Relaxed surfaces of VMoH4 (P4/mmm)

Miller indices refer to the conventional cell with roughly a = 3.1 Å, c = 4.3 Å. A slab's termination, or an adsorbate's site, needn't be the most stable one. Unless it was free, the lattice is the bulk crystal's, which may come from another functional.

A (101) slab (80 H, 20 Mo and 20 V atoms), relaxed in r2SCAN:
120
Lattice="6.148 0 0 -0.0163 10.6391 0 0 0 25.887" pbc="T T F"
H 3.088 1.765 7.147
H 4.621 4.425 7.146
H 0.006 7.085 7.147
H 1.539 9.744 7.146
H 6.123 1.787 7.212
H 1.508 4.447 7.212
H 3.041 7.107 7.212
H 4.574 9.766 7.212
V -0.001 0.001 8
Mo 3.064 0.007 7.99
V 1.532 2.661 8
Mo 4.596 2.667 7.99
V 3.065 5.321 8
Mo 6.129 5.327 7.99
Mo 1.514 7.987 7.99
V 4.598 7.981 8
H 1.526 0.893 8.515
H 3.059 3.553 8.515
H 4.592 6.213 8.515
H 6.125 8.872 8.515
H 4.611 0.887 8.566
H -0.004 3.547 8.565
H 1.529 6.206 8.566
H 3.062 8.866 8.565
H 6.144 0.003 9.817
H 4.64 2.641 9.79
H 1.53 2.662 9.817
H 0.025 5.301 9.79
H 3.062 5.322 9.817
H 1.558 7.96 9.79
H 4.595 7.982 9.817
H 3.091 10.621 9.79
Mo 1.553 0.877 10.418
V 4.615 0.884 10.432
V 0 3.544 10.432
Mo 3.086 3.537 10.418
V 1.532 6.204 10.432
Mo 4.619 6.197 10.418
Mo 0.004 8.856 10.418
V 3.065 8.864 10.432
H -0.002 1.773 11.051
H 3.101 1.756 11.062
H 1.531 4.433 11.051
H 4.634 4.416 11.063
H 0.019 7.076 11.062
H 3.064 7.092 11.051
H 1.552 9.736 11.063
H 4.597 9.753 11.051
H 1.555 0.875 12.318
H 4.609 0.887 12.303
H 3.089 3.535 12.318
H 6.142 3.547 12.304
H 1.527 6.207 12.303
H 4.621 6.195 12.318
H 0.006 8.855 12.318
H 3.06 8.866 12.304
Mo 0.008 1.767 12.943
V 3.082 1.767 12.943
Mo 1.541 4.427 12.943
V 4.615 4.427 12.943
V 0 7.086 12.943
Mo 3.074 7.086 12.943
V 1.533 9.746 12.943
Mo 4.607 9.746 12.943
H 1.555 2.647 13.584
H 4.609 2.659 13.569
H -0.006 5.318 13.569
H 3.088 5.307 13.583
H 1.527 7.978 13.569
H 4.621 7.966 13.584
H 0.006 10.626 13.583
H 3.059 10.638 13.569
H 0.018 1.761 14.836
H 3.063 1.777 14.825
H 1.551 4.42 14.836
H 4.596 4.437 14.824
H 3.084 7.08 14.836
H 6.129 7.097 14.825
H 4.617 9.74 14.836
H 1.514 9.757 14.824
V 1.55 2.65 15.455
Mo 4.611 2.657 15.469
Mo -0.004 5.317 15.469
V 3.083 5.309 15.455
Mo 1.529 7.976 15.469
V 4.615 7.969 15.455
V 0 10.629 15.455
Mo 3.062 10.636 15.469
H 1.524 0.893 16.097
H 4.635 0.872 16.07
H 0.02 3.531 16.07
H 3.057 3.552 16.097
H 1.553 6.191 16.07
H 4.59 6.213 16.097
H 3.086 8.851 16.07
H 6.123 8.872 16.097
H 1.553 2.647 17.321
H 3.086 5.307 17.322
H 4.619 7.967 17.321
H 0.004 10.626 17.322
H 4.638 2.641 17.372
H 0.023 5.301 17.372
H 1.556 7.96 17.372
H 3.089 10.62 17.372
Mo 1.568 0.867 17.897
V 4.632 0.873 17.887
V 0.017 3.533 17.887
Mo 3.101 3.527 17.897
V 1.55 6.192 17.887
Mo 4.634 6.186 17.897
Mo 0.019 8.846 17.897
V 3.083 8.852 17.887
H 0.041 1.747 18.675
H 3.077 1.769 18.74
H 1.574 4.407 18.675
H 4.609 4.429 18.741
H -0.006 7.088 18.74
H 3.107 7.066 18.675
H 1.527 9.748 18.741
H 4.64 9.726 18.675

A (201) slab (128 H, 32 Mo and 32 V atoms), relaxed in r2SCAN with the first 64 atoms held:
192
Lattice="9.7285 0 0 -3.8749 11.6522 0 0 0 26.1609" pbc="T T F"
Mo 0.01 1.621 11.266
Mo -0.958 4.534 11.266
Mo -1.927 7.447 11.266
Mo -2.896 10.36 11.266
H 1.482 0.493 11.633
H 6.346 0.493 11.633
H 0.513 3.406 11.633
H 5.377 3.406 11.633
H -0.456 6.319 11.633
H 4.409 6.319 11.633
H -1.424 9.232 11.633
H 3.44 9.232 11.633
V 6.822 2.269 11.99
V 5.854 5.182 11.99
V 4.885 8.095 11.99
V 3.916 11.008 11.99
H 3.403 1.132 12.346
H 8.267 1.132 12.347
H 2.434 4.045 12.347
H 7.299 4.044 12.347
H 1.466 6.958 12.346
H 6.33 6.958 12.347
H 0.497 9.871 12.347
H 5.361 9.871 12.347
Mo 4.875 0.003 12.714
Mo 3.906 2.916 12.714
Mo 2.937 5.83 12.714
Mo 1.968 8.743 12.714
H 0.513 1.788 13.08
H 5.377 1.788 13.08
H -0.456 4.701 13.08
H 4.409 4.701 13.081
H -1.424 7.615 13.08
H 3.44 7.614 13.08
H -2.393 10.527 13.08
H 2.471 10.527 13.081
V 1.958 0.651 13.437
V 0.989 3.564 13.437
V 0.021 6.477 13.437
V -0.948 9.39 13.437
H 2.434 2.427 13.794
H 7.299 2.427 13.794
H 1.466 5.34 13.794
H 6.33 5.34 13.795
H 0.497 8.253 13.794
H 5.361 8.253 13.794
H -0.472 11.166 13.794
H 4.392 11.166 13.795
Mo 8.77 1.299 14.161
Mo 7.801 4.212 14.161
Mo 6.833 7.125 14.161
Mo 5.864 10.038 14.161
H 0.513 0.171 14.528
H 5.377 0.17 14.528
H -0.456 3.084 14.528
H 4.409 3.084 14.528
H -1.424 5.997 14.528
H 3.44 5.997 14.528
H -2.393 8.91 14.528
H 2.471 8.91 14.528
V 5.854 1.947 14.885
V 4.885 4.86 14.885
V 3.916 7.773 14.885
V 2.947 10.686 14.885
H 2.261 2.371 7.155
H 1.293 5.283 7.155
H 0.324 8.197 7.155
H -0.645 11.11 7.155
H 0.41 0.135 7.801
H -0.559 3.049 7.8
H -1.527 5.962 7.801
H -2.496 8.875 7.8
V 3.645 1.214 7.859
V 2.676 4.127 7.859
V 1.707 7.04 7.859
V 0.738 9.953 7.859
H 5.224 0.121 8.019
H 4.255 3.034 8.019
H 3.286 5.947 8.019
H 2.318 8.86 8.019
Mo 0.894 1.914 8.44
Mo -0.074 4.827 8.44
Mo -1.043 7.74 8.44
Mo -2.012 10.653 8.44
H 7.307 0.813 8.693
H 6.338 3.727 8.693
H 5.369 6.639 8.693
H 4.4 9.553 8.693
H 2.266 0.753 8.868
H 1.297 3.666 8.867
H 0.328 6.579 8.868
H -0.64 9.492 8.867
V 7.823 2.603 9.176
V 6.854 5.516 9.176
V 5.886 8.429 9.176
V 4.917 11.342 9.176
H 9.199 1.442 9.464
H 4.382 1.457 9.534
H 3.413 4.37 9.534
H 8.23 4.355 9.464
H 2.444 7.283 9.534
H 7.261 7.268 9.464
H 1.476 10.196 9.534
H 6.293 10.181 9.464
Mo 5.834 0.323 9.786
Mo 4.866 3.236 9.786
Mo 3.897 6.149 9.786
Mo 2.928 9.062 9.786
H 1.468 2.105 10.173
H 6.333 2.107 10.186
H 0.499 5.019 10.173
H 5.365 5.02 10.185
H -0.469 7.931 10.173
H 4.396 7.933 10.186
H -1.438 10.845 10.173
H 3.427 10.846 10.185
V 2.922 0.971 10.574
V 1.953 3.884 10.574
V 0.984 6.797 10.574
V 0.015 9.71 10.574
H 3.398 2.747 10.91
H 8.264 2.748 10.929
H 2.429 5.661 10.91
H 7.296 5.661 10.928
H 1.46 8.573 10.91
H 6.327 8.574 10.929
H 0.491 11.487 10.91
H 5.358 11.487 10.928
H 2.382 0.811 15.267
H 7.293 0.81 15.252
H 1.413 3.724 15.267
H 6.324 3.723 15.252
H 0.444 6.637 15.267
H 5.356 6.636 15.252
H 4.387 9.549 15.252
H -0.524 9.55 15.267
Mo 2.918 2.598 15.627
Mo 1.95 5.511 15.627
Mo 0.981 8.424 15.627
Mo 0.012 11.337 15.627
H 4.399 1.48 15.952
H 9.236 1.464 16.01
H 3.431 4.394 15.951
H 8.268 4.377 16.01
H 2.462 7.306 15.952
H 7.299 7.29 16.01
H 1.493 10.22 15.951
H 6.33 10.203 16.01
V 0.935 0.326 16.42
V -0.034 3.239 16.42
V -1.003 6.152 16.42
V -1.971 9.065 16.42
H 1.4 2.097 16.635
H 6.351 2.103 16.641
H 0.431 5.011 16.635
H 5.382 5.016 16.641
H -0.537 7.923 16.635
H 4.414 7.929 16.641
H -1.506 10.837 16.635
H 3.445 10.842 16.641
Mo 7.76 0.945 16.997
Mo 6.791 3.858 16.997
Mo 5.822 6.771 16.997
Mo 4.854 9.684 16.997
H 3.615 2.845 17.343
H 2.646 5.759 17.343
H 1.677 8.671 17.343
H 0.708 11.585 17.343
H 8.206 2.717 17.619
H 7.237 5.631 17.618
H 6.268 8.544 17.619
H 5.3 11.457 17.618
V 4.953 1.668 17.707
V 3.985 4.581 17.707
V 3.016 7.494 17.707
V 2.047 10.407 17.707
H 1.558 0.346 18.264
H 6.419 0.532 18.298
Mo 2.229 2.106 18.286
H 0.589 3.259 18.265
H 5.45 3.445 18.298
Mo 1.261 5.019 18.286
H -0.38 6.172 18.264
H 4.481 6.359 18.298
Mo 0.292 7.932 18.286
H -1.348 9.085 18.265
H 3.513 9.271 18.298
Mo -0.677 10.845 18.286
H 3.659 1.05 18.978
H 2.69 3.963 18.979
H 1.721 6.876 18.978
H 0.753 9.789 18.979
